Relaxed crystal structures

Ag3TeO3 (R-3), relaxed in r2SCAN:
{"group": "R-3", "cell": {"a": 9.066, "c": 14.65}, "sites": [["Ag", "18f", 0.1995, 0.0991, 0.0779], ["Te", "6c", 0, 0, 0.2979], ["O", "18f", 0.1966, 0.1541, 0.2351]]}

LiAgO (Cmme), relaxed in r2SCAN:
{"group": "Cmme", "cell": {"a": 5.53, "b": 5.303, "c": 5.006}, "sites": [["Li", "4a", 0.25, 0, 0], ["Ag", "4d", 0, 0, 0.5], ["O", "4g", 0, 0.25, 0.1614]]}

Li2Ag4O3 (C2/m), relaxed in r2SCAN:
{"group": "C2/m", "cell": {"a": 17.483, "b": 5.522, "c": 7.644, "beta": 139.4}, "sites": [["Li", "8j", 0.1757, 0.2515, 0.0023], ["Ag", "2a", 0, 0, 0], ["Ag", "2b", 0, 0.5, 0], ["Ag", "4f", 0.25, 0.25, 0.5], ["Ag", "8j", 0.4206, 0.2546, 0.508], ["O", "4i", 0.1736, 0, 0.1868], ["O", "4i", 0.3048, 0.5, 0.174], ["O", "4i", 0.4505, 0, 0.18]]}

Ag2BeO2 (Ibam), relaxed in r2SCAN:
{"group": "Ibam", "cell": {"a": 6.077, "b": 9.772, "c": 5.053}, "sites": [["Be", "4b", 0.5, 0, 0.25], ["Ag", "8e", 0.25, 0.25, 0.25], ["O", "8j", 0.3734, 0.088, 0]]}

Li2Ag4O3 (C2/m), relaxed in PBEsol:
{"group": "C2/m", "cell": {"a": 17.43, "b": 5.509, "c": 7.587, "beta": 139.74}, "sites": [["Li", "8j", 0.1753, 0.2512, 0.0022], ["Ag", "2a", 0, 0, 0], ["Ag", "2b", 0, 0.5, 0], ["Ag", "4f", 0.25, 0.25, 0.5], ["Ag", "8j", 0.421, 0.255, 0.51], ["O", "4i", 0.1731, 0, 0.1869], ["O", "4i", 0.3054, 0.5, 0.176], ["O", "4i", 0.4509, 0, 0.1797]]}
